Relaxed structures from a DFT study of Ge on Co's site at the basal ⟨a⟩ edge dislocation in Co (P63/mmc)

They can include metastable forms and reference structures, such as a clean host or a free molecule. Learned potentials proposed many of the starting structures, and made any amorphous part.

The defect in the dipole's cell (Co743Ge, net moment 1232 μB), relaxed in RPBE with the first 506 atoms held:
744
Lattice="39.1538 0 0 0.0682 24.4975 2.1788 0 0 8.7151" pbc="T T T"
Co 9.427 5.296 0.511
Co 12.111 5.293 0.528
Co 4.012 5.225 0.642
Co 6.728 5.303 0.561
Co 14.832 5.261 0.603
Co 38.115 0.956 0.746
Co 1.569 1.085 0.725
Co 4.181 1.202 0.7
Co 14.694 1.227 0.691
Co 6.795 1.272 0.68
Co 9.428 1.291 0.673
Co 12.07 1.279 0.676
Co 25.227 4.828 0.71
Co 27.77 4.785 0.712
Co 30.311 4.782 0.713
Co 32.853 4.818 0.712
Co 22.678 4.904 0.705
Co 35.397 4.888 0.71
Co 20.113 5.01 0.694
Co 37.952 4.985 0.704
Co 1.378 5.101 0.686
Co 17.511 5.135 0.667
Co 35.516 0.841 0.763
Co 5.88 9.446 0.857
Co 10.704 9.447 0.927
Co 8.297 9.457 0.914
Co 13.114 9.45 0.887
Co 8.098 3.301 1.234
Co 10.758 3.294 1.22
Co 2.815 3.167 1.345
Co 16.056 3.208 1.316
Co 5.452 3.277 1.287
Co 13.414 3.287 1.257
Co 31.605 2.765 1.446
Co 34.178 2.823 1.438
Co 36.756 2.914 1.421
Co 0.197 3.033 1.391
Co 18.688 3.068 1.37
Co 26.546 6.84 1.409
Co 29.05 6.818 1.407
Co 31.555 6.834 1.409
Co 24.046 6.899 1.417
Co 34.058 6.886 1.416
Co 21.556 6.989 1.432
Co 36.555 6.968 1.428
Co 39.034 7.077 1.449
Co 31.516 10.929 1.363
Co 33.972 10.98 1.388
Co 36.426 11.074 1.426
Co 36.335 15.195 1.408
Co 19.091 7.109 1.463
Co 2.326 7.209 1.496
Co 16.668 7.256 1.538
Co 38.873 11.199 1.466
Co 2.159 11.333 1.507
Co 16.831 11.371 1.524
Co 38.774 15.333 1.453
Co 2.073 15.455 1.482
Co 4.541 15.55 1.504
Co 7.018 15.61 1.521
Co 9.498 15.634 1.53
Co 11.977 15.621 1.527
Co 14.454 15.571 1.511
Co 4.726 7.351 1.606
Co 4.603 11.448 1.552
Co 7.053 11.51 1.598
Co 9.497 11.519 1.625
Co 11.937 11.513 1.614
Co 14.385 11.471 1.573
Co 7.105 7.394 1.748
Co 14.284 7.38 1.679
Co 9.499 7.357 1.81
Co 11.901 7.366 1.789
Co 8.084 5.301 2.708
Co 10.768 5.293 2.689
Co 13.466 5.29 2.739
Co 2.685 5.163 2.847
Co 16.184 5.202 2.819
Co 5.364 5.279 2.782
Co 24.104 8.946 2.848
Co 26.58 8.887 2.831
Co 29.059 8.865 2.824
Co 31.539 8.88 2.83
Co 34.017 8.931 2.846
Co 33.962 13.03 2.791
Co 36.408 13.135 2.837
Co 36.248 17.255 2.838
Co 36.815 0.895 2.934
Co 0.264 1.021 2.915
Co 2.875 1.147 2.892
Co 5.487 1.244 2.867
Co 16.001 1.18 2.883
Co 8.109 1.286 2.854
Co 10.75 1.288 2.852
Co 13.384 1.26 2.861
Co 26.499 4.802 2.89
Co 29.041 4.779 2.891
Co 31.582 4.795 2.891
Co 34.124 4.849 2.89
Co 23.953 4.862 2.887
Co 36.673 4.933 2.886
Co 0.084 5.042 2.875
Co 21.398 4.954 2.88
Co 18.818 5.07 2.862
Co 21.639 9.041 2.872
Co 36.488 9.019 2.867
Co 38.945 9.135 2.894
Co 19.189 9.169 2.905
Co 2.234 9.27 2.934
Co 38.848 13.268 2.879
Co 2.138 13.397 2.919
Co 16.854 13.429 2.932
Co 38.682 17.392 2.898
Co 2 17.507 2.923
Co 4.494 17.596 2.936
Co 14.507 17.618 2.94
Co 6.996 17.656 2.944
Co 9.501 17.681 2.947
Co 12.005 17.668 2.946
Co 1.774 21.559 2.94
Co 4.356 21.657 2.92
Co 6.929 21.723 2.91
Co 12.077 21.736 2.91
Co 14.652 21.68 2.919
Co 9.502 21.751 2.907
Co 34.22 0.796 2.95
Co 16.754 9.315 2.956
Co 4.665 9.403 2.997
Co 14.325 9.43 3.032
Co 4.591 13.5 2.958
Co 14.402 13.522 2.971
Co 7.047 13.562 2.987
Co 9.499 13.581 2.998
Co 11.949 13.57 2.994
Co 35.703 21.3 3.024
Co 38.328 21.434 2.974
Co 9.501 9.449 3.107
Co 7.091 9.462 3.068
Co 11.908 9.45 3.091
Co 6.774 3.299 3.437
Co 9.428 3.297 3.399
Co 12.088 3.293 3.412
Co 1.503 3.099 3.549
Co 17.375 3.14 3.523
Co 4.133 3.23 3.496
Co 14.736 3.26 3.465
Co 32.892 2.789 3.622
Co 35.466 2.864 3.609
Co 38.051 2.971 3.586
Co 27.798 6.824 3.586
Co 30.302 6.821 3.586
Co 22.799 6.94 3.602
Co 25.295 6.865 3.591
Co 32.807 6.855 3.591
Co 35.308 6.923 3.6
Co 20.319 7.046 3.622
Co 37.798 7.02 3.615
Co 1.109 7.141 3.646
Co 32.744 10.949 3.552
Co 35.2 11.022 3.585
Co 37.65 11.134 3.625
Co 35.12 15.127 3.555
Co 37.553 15.265 3.612
Co 0.845 15.397 3.647
Co 3.142 19.59 3.646
Co 5.689 19.667 3.643
Co 8.231 19.712 3.642
Co 10.772 19.718 3.642
Co 13.314 19.685 3.644
Co 36.955 23.383 3.635
Co 0.411 23.512 3.613
Co 3.012 23.633 3.595
Co 5.606 23.722 3.579
Co 13.402 23.739 3.573
Co 15.998 23.662 3.589
Co 8.2 23.768 3.565
Co 10.802 23.773 3.561
Co 17.873 7.18 3.671
Co 3.531 7.281 3.721
Co 0.939 11.266 3.665
Co 18.051 11.304 3.68
Co 3.38 11.396 3.708
Co 15.61 11.429 3.727
Co 3.305 15.506 3.672
Co 15.69 15.533 3.68
Co 5.779 15.585 3.692
Co 8.258 15.627 3.706
Co 10.738 15.632 3.709
Co 13.216 15.601 3.699
Co 37.147 19.369 3.677
Co 0.583 19.487 3.654
Co 34.343 23.275 3.661
Co 15.473 7.331 3.782
Co 5.828 11.487 3.755
Co 8.277 11.519 3.794
Co 10.717 11.517 3.803
Co 13.16 11.499 3.775
Co 5.916 7.396 3.861
Co 13.095 7.382 3.925
Co 8.299 7.373 3.97
Co 10.701 7.354 3.988
Co 6.728 5.302 4.919
Co 9.427 5.296 4.868
Co 12.111 5.294 4.886
Co 14.694 1.227 5.049
Co 6.795 1.272 5.037
Co 9.428 1.291 5.031
Co 12.07 1.279 5.034
Co 1.378 5.101 5.043
Co 17.511 5.135 5.024
Co 4.011 5.226 4.999
Co 14.831 5.261 4.96
Co 25.342 8.911 5.017
Co 27.82 8.871 5.004
Co 30.299 8.868 5.004
Co 32.779 8.901 5.016
Co 22.87 8.989 5.038
Co 35.254 8.971 5.035
Co 35.186 13.076 4.993
Co 37.628 13.2 5.037
Co 35.048 17.182 4.961
Co 35.516 0.841 5.121
Co 38.115 0.956 5.104
Co 1.569 1.085 5.083
Co 4.181 1.202 5.058
Co 25.227 4.828 5.067
Co 27.77 4.785 5.07
Co 30.311 4.782 5.07
Co 32.853 4.818 5.07
Co 22.678 4.904 5.063
Co 35.397 4.888 5.068
Co 20.113 5.01 5.052
Co 37.952 4.985 5.061
Co 20.412 9.102 5.065
Co 37.719 9.074 5.058
Co 1.014 9.201 5.09
Co 17.97 9.241 5.106
Co 3.45 9.34 5.14
Co 0.915 13.334 5.078
Co 3.363 13.453 5.117
Co 15.628 13.481 5.131
Co 37.459 17.326 5.054
Co 0.76 17.452 5.092
Co 3.245 17.555 5.109
Co 5.744 17.63 5.119
Co 13.257 17.647 5.123
Co 8.248 17.673 5.125
Co 10.753 17.679 5.126
Co 0.477 21.499 5.134
Co 3.067 21.612 5.108
Co 5.642 21.695 5.093
Co 8.215 21.742 5.087
Co 10.789 21.749 5.087
Co 13.364 21.713 5.092
Co 5.88 9.446 5.214
Co 15.539 9.382 5.171
Co 13.114 9.45 5.245
Co 5.819 13.536 5.153
Co 8.274 13.576 5.174
Co 10.724 13.579 5.176
Co 13.175 13.552 5.164
Co 37.018 21.367 5.176
Co 10.704 9.447 5.285
Co 8.297 9.457 5.272
Co 5.452 3.278 5.645
Co 8.099 3.301 5.591
Co 10.759 3.294 5.577
Co 13.414 3.287 5.615
Co 0.197 3.033 5.748
Co 18.688 3.068 5.727
Co 2.815 3.167 5.703
Co 16.056 3.208 5.674
Co 31.516 10.929 5.72
Co 33.972 10.98 5.746
Co 6.902 23.75 5.75
Co 9.5 23.775 5.739
Co 12.103 23.761 5.744
Co 31.605 2.765 5.803
Co 34.178 2.823 5.795
Co 36.756 2.914 5.778
Co 26.546 6.84 5.767
Co 29.05 6.818 5.765
Co 31.555 6.834 5.767
Co 24.046 6.899 5.774
Co 34.058 6.886 5.774
Co 21.556 6.989 5.789
Co 36.555 6.968 5.786
Co 19.091 7.109 5.82
Co 39.034 7.077 5.806
Co 36.426 11.074 5.784
Co 38.873 11.199 5.823
Co 36.335 15.195 5.766
Co 38.774 15.333 5.81
Co 2.073 15.455 5.839
Co 38.447 19.429 5.842
Co 1.865 19.542 5.828
Co 4.416 19.633 5.823
Co 6.96 19.694 5.821
Co 9.501 19.72 5.82
Co 12.043 19.706 5.822
Co 14.587 19.655 5.824
Co 35.649 23.324 5.827
Co 38.261 23.447 5.803
Co 1.712 23.575 5.783
Co 4.309 23.683 5.766
Co 14.7 23.706 5.76
Co 2.326 7.209 5.854
Co 16.668 7.256 5.895
Co 2.159 11.333 5.865
Co 4.603 11.448 5.91
Co 16.831 11.371 5.882
Co 14.385 11.471 5.93
Co 4.541 15.55 5.861
Co 7.018 15.61 5.879
Co 9.498 15.634 5.888
Co 11.977 15.621 5.884
Co 14.454 15.571 5.869
Co 35.831 19.305 5.878
Co 4.726 7.352 5.964
Co 14.284 7.38 6.036
Co 7.053 11.51 5.956
Co 9.497 11.519 5.982
Co 11.937 11.513 5.972
Co 7.105 7.393 6.106
Co 11.901 7.366 6.147
Co 9.498 7.357 6.167
Co 10.768 5.293 7.047
Co 5.364 5.28 7.14
Co 8.084 5.301 7.065
Co 13.467 5.29 7.097
Co 33.962 13.03 7.148
Co 2.875 1.147 7.249
Co 5.487 1.244 7.225
Co 16.001 1.18 7.24
Co 8.109 1.286 7.211
Co 10.75 1.288 7.21
Co 13.385 1.26 7.218
Co 26.499 4.802 7.247
Co 29.041 4.779 7.249
Co 31.582 4.795 7.249
Co 34.124 4.849 7.248
Co 23.953 4.862 7.244
Co 36.673 4.933 7.244
Co 0.084 5.042 7.233
Co 21.398 4.954 7.237
Co 18.818 5.07 7.22
Co 2.685 5.163 7.205
Co 16.184 5.202 7.176
Co 24.104 8.946 7.205
Co 26.58 8.887 7.188
Co 29.059 8.865 7.181
Co 31.539 8.88 7.188
Co 34.017 8.931 7.204
Co 21.639 9.041 7.229
Co 36.488 9.019 7.225
Co 36.408 13.135 7.194
Co 38.848 13.268 7.237
Co 36.248 17.255 7.195
Co 34.22 0.796 7.308
Co 36.815 0.895 7.292
Co 0.264 1.021 7.273
Co 38.945 9.135 7.252
Co 19.189 9.169 7.262
Co 2.234 9.27 7.291
Co 16.754 9.314 7.314
Co 2.138 13.397 7.276
Co 16.854 13.429 7.289
Co 4.591 13.5 7.315
Co 14.402 13.522 7.328
Co 7.047 13.562 7.345
Co 38.682 17.392 7.256
Co 2 17.507 7.28
Co 4.494 17.596 7.293
Co 14.507 17.618 7.297
Co 6.996 17.656 7.302
Co 9.501 17.681 7.305
Co 12.005 17.668 7.304
Co 38.328 21.434 7.332
Co 1.774 21.558 7.298
Co 4.356 21.658 7.278
Co 6.929 21.723 7.268
Co 12.077 21.736 7.267
Co 14.652 21.68 7.276
Co 9.502 21.751 7.265
Co 4.665 9.403 7.354
Co 14.325 9.43 7.389
Co 7.091 9.461 7.426
Co 11.908 9.45 7.449
Co 9.499 13.581 7.356
Co 11.949 13.57 7.351
Co 35.703 21.3 7.382
Co 9.501 9.449 7.464
Co 6.773 3.299 7.794
Co 9.428 3.296 7.756
Co 12.088 3.293 7.769
Co 14.736 3.26 7.823
Co 38.051 2.971 7.944
Co 1.503 3.099 7.906
Co 17.375 3.14 7.881
Co 4.133 3.23 7.853
Co 27.798 6.824 7.944
Co 30.302 6.821 7.944
Co 25.295 6.865 7.948
Co 32.807 6.855 7.948
Co 32.744 10.949 7.909
Co 35.2 11.022 7.943
Co 35.12 15.127 7.912
Co 5.605 23.722 7.937
Co 13.402 23.739 7.93
Co 15.998 23.662 7.947
Co 8.2 23.768 7.922
Co 10.802 23.773 7.919
Co 32.892 2.789 7.979
Co 35.466 2.864 7.967
Co 22.799 6.94 7.959
Co 35.308 6.923 7.958
Co 20.319 7.046 7.98
Co 37.798 7.02 7.973
Co 1.109 7.141 8.003
Co 17.873 7.18 8.028
Co 37.65 11.134 7.982
Co 0.939 11.266 8.022
Co 18.051 11.304 8.037
Co 37.553 15.265 7.969
Co 0.845 15.397 8.005
Co 3.305 15.506 8.03
Co 15.69 15.532 8.037
Co 5.779 15.585 8.049
Co 37.147 19.368 8.035
Co 0.583 19.487 8.012
Co 3.142 19.59 8.003
Co 5.689 19.667 8
Co 8.231 19.712 7.999
Co 10.772 19.718 8
Co 13.314 19.685 8.001
Co 34.343 23.275 8.018
Co 36.955 23.383 7.993
Co 0.411 23.512 7.971
Co 3.012 23.633 7.953
Co 3.531 7.281 8.078
Co 15.473 7.33 8.139
Co 3.38 11.396 8.066
Co 15.61 11.429 8.085
Co 5.828 11.487 8.112
Co 13.16 11.5 8.132
Co 8.258 15.627 8.063
Co 10.738 15.632 8.067
Co 13.216 15.601 8.056
Co 5.916 7.397 8.218
Co 8.276 11.519 8.152
Co 10.717 11.517 8.16
Co 8.298 7.372 8.327
Co 10.701 7.354 8.346
Co 13.095 7.382 8.282
Co 35.186 13.076 9.35
Co 35.048 17.182 9.318
Co 25.342 8.911 9.374
Co 27.82 8.871 9.362
Co 30.299 8.868 9.361
Co 32.779 8.901 9.373
Co 22.87 8.989 9.395
Co 35.254 8.971 9.392
Co 20.412 9.102 9.423
Co 37.719 9.074 9.416
Co 1.014 9.201 9.448
Co 37.628 13.2 9.395
Co 0.915 13.334 9.435
Co 37.459 17.326 9.411
Co 0.76 17.452 9.449
Co 5.642 21.695 9.45
Co 8.215 21.742 9.444
Co 10.789 21.749 9.444
Co 13.364 21.713 9.449
Co 17.97 9.241 9.464
Co 3.45 9.34 9.498
Co 15.539 9.382 9.529
Co 3.363 13.453 9.475
Co 5.819 13.536 9.511
Co 15.628 13.481 9.489
Co 8.274 13.576 9.531
Co 10.724 13.579 9.534
Co 13.175 13.551 9.521
Co 3.245 17.555 9.466
Co 5.744 17.63 9.477
Co 13.257 17.647 9.48
Co 8.248 17.673 9.482
Co 10.753 17.679 9.484
Co 37.018 21.367 9.533
Co 0.477 21.499 9.492
Co 3.066 21.612 9.465
Co 1.712 23.575 10.14
Co 4.309 23.683 10.124
Co 6.902 23.75 10.108
Co 14.7 23.706 10.117
Co 9.5 23.776 10.097
Co 12.103 23.761 10.102
Co 35.831 19.305 10.236
Co 38.447 19.429 10.2
Co 1.865 19.542 10.185
Co 4.416 19.632 10.18
Co 6.96 19.694 10.178
Co 9.501 19.72 10.178
Co 12.043 19.706 10.179
Co 14.587 19.655 10.181
Co 35.649 23.324 10.184
Co 38.261 23.447 10.16
Co 19.924 0.988 0.741
Co 17.309 1.121 0.717
Co 27.725 0.735 0.793
Co 30.328 0.729 0.793
Co 25.127 0.776 0.779
Co 32.924 0.762 0.779
Co 22.531 0.865 0.761
Co 24.244 15.085 1.341
Co 29.032 2.749 1.447
Co 23.881 2.837 1.432
Co 26.456 2.773 1.444
Co 21.295 2.939 1.408
Co 26.615 10.937 1.365
Co 29.065 10.918 1.356
Co 24.162 10.995 1.392
Co 21.711 11.099 1.433
Co 21.809 15.212 1.412
Co 19.269 11.232 1.478
Co 19.374 15.362 1.457
Co 16.922 15.483 1.488
Co 26.705 17.08 2.604
Co 29.091 17.138 2.553
Co 31.483 17.114 2.585
Co 26.628 12.991 2.749
Co 29.071 12.977 2.73
Co 31.512 12.981 2.748
Co 24.301 17.138 2.711
Co 33.858 17.119 2.711
Co 24.179 13.043 2.794
Co 21.737 13.159 2.842
Co 21.901 17.278 2.838
Co 23.829 0.813 2.949
Co 21.228 0.922 2.93
Co 18.617 1.055 2.909
Co 19.297 13.3 2.885
Co 19.469 17.422 2.898
Co 16.998 17.534 2.925
Co 17.232 21.588 2.935
Co 26.424 0.749 2.967
Co 29.027 0.725 2.974
Co 31.628 0.739 2.966
Co 22.452 21.327 3.018
Co 19.83 21.466 2.967
Co 27.767 21.209 3.128
Co 30.419 21.201 3.126
Co 33.067 21.208 3.081
Co 25.111 21.252 3.086
Co 27.872 15.047 3.436
Co 30.28 15.042 3.436
Co 27.84 10.923 3.538
Co 30.29 10.919 3.536
Co 32.692 15.041 3.483
Co 25.455 15.052 3.484
Co 25.169 2.801 3.618
Co 27.744 2.756 3.625
Co 30.319 2.752 3.626
Co 22.59 2.884 3.6
Co 19.995 3.001 3.57
Co 22.935 11.041 3.59
Co 25.388 10.96 3.555
Co 20.489 11.163 3.633
Co 23.034 15.16 3.553
Co 20.597 15.292 3.615
Co 15.86 19.616 3.647
Co 21.215 23.412 3.628
Co 18.6 23.546 3.606
Co 18.151 15.428 3.653
Co 34.494 19.244 3.732
Co 23.638 19.261 3.746
Co 21.001 19.396 3.674
Co 18.416 19.518 3.652
Co 26.452 23.228 3.68
Co 29.092 23.212 3.683
Co 31.729 23.219 3.678
Co 23.833 23.288 3.661
Co 31.777 19.195 3.812
Co 26.458 19.186 3.851
Co 29.1 19.199 3.861
Co 27.887 17.13 4.746
Co 30.287 17.132 4.737
Co 25.492 17.106 4.824
Co 32.671 17.098 4.819
Co 25.405 13.008 4.949
Co 27.85 12.98 4.915
Co 30.29 12.977 4.913
Co 32.736 12.998 4.946
Co 22.957 13.099 4.995
Co 20.516 13.228 5.042
Co 23.108 17.197 4.965
Co 30.329 0.728 5.149
Co 25.127 0.774 5.138
Co 32.925 0.763 5.137
Co 22.529 0.863 5.118
Co 19.923 0.987 5.098
Co 17.308 1.121 5.075
Co 18.076 13.368 5.087
Co 20.695 17.354 5.053
Co 18.238 17.481 5.092
Co 15.754 17.58 5.112
Co 18.528 21.53 5.128
Co 15.94 21.639 5.104
Co 27.726 0.732 5.151
Co 34.385 21.243 5.231
Co 23.781 21.265 5.232
Co 21.141 21.394 5.167
Co 26.424 21.211 5.288
Co 29.087 21.204 5.311
Co 31.745 21.197 5.286
Co 26.667 15.043 5.636
Co 29.076 15.048 5.609
Co 31.484 15.036 5.633
Co 26.615 10.937 5.723
Co 29.065 10.917 5.714
Co 24.161 10.996 5.749
Co 24.246 15.086 5.699
Co 33.905 15.071 5.697
Co 29.032 2.749 5.805
Co 23.88 2.837 5.789
Co 26.457 2.773 5.801
Co 21.295 2.938 5.766
Co 21.712 11.098 5.79
Co 19.27 11.233 5.835
Co 21.815 15.218 5.766
Co 19.377 15.363 5.813
Co 16.923 15.484 5.846
Co 19.705 19.459 5.837
Co 17.136 19.57 5.827
Co 33.038 23.24 5.85
Co 22.521 23.349 5.82
Co 19.905 23.478 5.794
Co 17.297 23.608 5.775
Co 22.327 19.329 5.87
Co 27.769 23.217 5.859
Co 30.412 23.21 5.859
Co 25.139 23.254 5.854
Co 25.025 19.217 5.952
Co 27.726 19.204 6.018
Co 30.428 19.2 6.02
Co 33.133 19.203 5.953
Co 26.677 17.12 6.946
Co 29.078 17.146 6.906
Co 31.478 17.114 6.944
Co 26.628 12.992 7.109
Co 29.07 12.978 7.089
Co 31.512 12.982 7.105
Co 24.297 17.129 7.07
Co 33.857 17.119 7.069
Co 24.181 13.046 7.151
Co 21.734 13.156 7.196
Co 19.297 13.3 7.243
Co 21.901 17.28 7.19
Co 26.426 0.75 7.323
Co 29.028 0.727 7.331
Co 31.628 0.741 7.323
Co 23.828 0.814 7.306
Co 21.227 0.923 7.287
Co 18.616 1.055 7.266
Co 19.468 17.42 7.254
Co 16.998 17.534 7.282
Co 19.827 21.467 7.322
Co 17.231 21.588 7.293
Co 25.104 21.219 7.439
Co 33.067 21.208 7.439
Co 22.448 21.325 7.369
Co 27.773 21.211 7.475
Co 30.423 21.203 7.482
Co 27.873 15.049 7.793
Co 30.279 15.045 7.793
Co 32.692 15.041 7.84
Co 25.458 15.068 7.847
Co 19.995 3.001 7.928
Co 27.84 10.923 7.895
Co 30.29 10.919 7.894
Co 22.936 11.042 7.947
Co 25.388 10.96 7.912
Co 23.027 15.139 7.911
Co 25.169 2.801 7.975
Co 27.744 2.756 7.982
Co 30.319 2.753 7.984
Co 22.589 2.883 7.958
Co 20.489 11.162 7.991
Co 20.596 15.292 7.971
Co 18.151 15.427 8.01
Co 20.991 19.395 8.022
Co 18.416 19.517 8.011
Co 15.859 19.616 8.004
Co 26.456 23.225 8.035
Co 29.094 23.212 8.04
Co 31.729 23.22 8.036
Co 23.825 23.291 8.012
Co 21.21 23.411 7.985
Co 18.599 23.546 7.964
Co 23.616 19.25 8.056
Co 34.494 19.244 8.089
Co 26.438 19.21 8.154
Co 29.093 19.207 8.199
Co 31.774 19.196 8.171
Co 27.877 17.136 9.095
Co 30.28 17.134 9.093
Co 25.479 17.111 9.186
Co 32.668 17.1 9.176
Co 25.404 13.007 9.306
Co 27.851 12.981 9.271
Co 30.29 12.979 9.271
Co 32.737 12.998 9.304
Co 23.088 17.166 9.311
Co 22.955 13.094 9.353
Co 20.515 13.226 9.398
Co 18.076 13.367 9.445
Co 20.684 17.35 9.408
Co 18.236 17.482 9.451
Co 15.753 17.579 9.469
Co 21.134 21.398 9.522
Co 18.527 21.53 9.486
Co 15.94 21.639 9.462
Co 26.463 21.244 9.635
Co 31.744 21.197 9.644
Co 34.386 21.243 9.588
Co 23.748 21.302 9.566
Co 29.098 21.212 9.662
Co 26.663 15.042 9.986
Co 29.074 15.049 9.965
Co 31.482 15.037 9.99
Co 33.905 15.071 10.054
Co 17.297 23.608 10.133
Co 22.269 19.314 10.219
Co 19.707 19.458 10.197
Co 17.134 19.57 10.185
Co 27.776 23.217 10.219
Co 30.415 23.215 10.219
Co 33.038 23.24 10.208
Co 22.517 23.346 10.178
Co 25.137 23.253 10.204
Co 19.904 23.479 10.153
Co 33.138 19.204 10.309
Ge 25.031 19.251 10.301
Co 27.83 19.195 10.391
Co 30.42 19.199 10.378
